Computed properties of Ca4InGa5Si2 (Imm2)

This crystal was modelled from Ba2Ga3Si (P-6m2; itself a constructed crystal) by replacing 16.7% of the Ga by In in an ordered pattern, then replacing Ba by Ca.

Our DFT code relaxed the cell in r2SCAN, with our DFT code's soft PAW datasets, plane waves to 500 eV, Gaussian smearing of 0.1 eV. A copy was also relaxed with the hybrid HSE06 (our DFT code), PBEsol (our DFT code) and the machine-learned potential PET-OMat-S.

Computing times, on virtual CPUs of a shared AMD EPYC server
Method | k-points | One run
r2SCAN (our DFT code) | 7×7×7 | 3.5 min on 1 CPU
r2SCAN (VASP) | 7×7×7 | not given
PBEsol (our DFT code) | 7×7×7 | 2.4 min on 1 CPU
r2SCAN+D3(BJ)-ATM (our DFT code) | 7×7×7 | 2 min on 1 CPU
HSE12s (our DFT code) | 7×7×7 | 67 s on 16 CPUs
HSE06 (our DFT code) | 7×7×7 | 68 s on 16 CPUs
PET-OMat-S | n/a | under 1 s on 1 CPU
One run is the wall time to compute the 12-atom cell from scratch, at fixed geometry with those k-points, plus any analysis of its bands, orbitals and charges, which differs between methods.

HSE06 tends to make a metal's bands too wide and its moments too large, so a GGA is often nearer to measurement. The density of states is a broadened average over interpolated bands, and can be 20% or more from the value at the Fermi level itself.

Property | Method and value
Formation energy (eV/atom) | r2SCAN gives −0.503, HSE06 gives −0.425, PBEsol gives −0.445, PET-OMat-S gives −0.395
Volume per atom (Å³) | r2SCAN gives 23.11, HSE06 gives 23.49, PBEsol gives 22.48, PET-OMat-S gives 23.56
Density of states within 0.4 eV of E_F (states/eV per atom) | r2SCAN gives 0.34, HSE06 gives 0.29, PBEsol gives 0.40

It has no band gap in r2SCAN. It has none in HSE12s or HSE06 either.

At 0 K, PBEsol finds a vibration that is very soft or unstable.

The crystal is orthorhombic, Imm2 (No. 44), with a = 4.222 Å, b = 17.866 Å, c = 7.354 Å. Its sites are Si 4d (0, 0.2460, 0.333); In 2a (0, 0, 0.665); Ga 2b (1/2, 0, 0.170), 4d (0, 0.2378, 0.667), 2b (0, 1/2, 0.350), 2a (0, 0, 0.320); Ca 4d (0, 0.1265, 0.006), 4d (0, 0.3761, 0.991).